Relaxed structures: Pnnm RuSb2(010) on P63/mmc MoSe2(0001)

1 cell of RuSb2(010) on 2 of MoSe2(0001), with [001] along [11-20]; the film is strained by +3.4% and −3.8% in the plane and +0.9% along its normal. The learned potential PET-MAD placed the film on the substrate, for up to three pairs of terminations. DFT then relaxed up to 6 Å on each side of the interface, with the rest of the substrate held and the rest of the film rigid, and the same atoms of each slab alone.

The strained slab of Pnnm RuSb2(010) alone (7 Ru and 14 Sb atoms), relaxed in r2SCAN+rVV10:
21
Lattice="3.31 0 0 0 5.733 0 0 0 35.84" pbc="T T F"
Sb 1.611 3.254 6.74
Ru 3.269 5.002 7.911
Sb 1.613 1.166 8.726
Sb 3.268 4.016 10.211
Ru 1.613 2.206 11.167
Sb 3.268 0.393 12.133
Sb 1.613 3.265 13.574
Ru 3.265 5.091 14.541
Sb 1.611 1.185 15.512
Sb 3.266 4.044 16.948
Ru 1.612 2.222 17.925
Sb 3.268 0.393 18.89
Sb 1.613 3.265 20.331
Ru 3.265 5.091 21.299
Sb 1.611 1.185 22.27
Sb 3.266 4.044 23.705
Ru 1.61 2.23 24.688
Sb 3.268 0.407 25.632
Sb 1.619 3.273 27.137
Ru 3.266 5.171 27.963
Sb 1.621 1.196 29.153
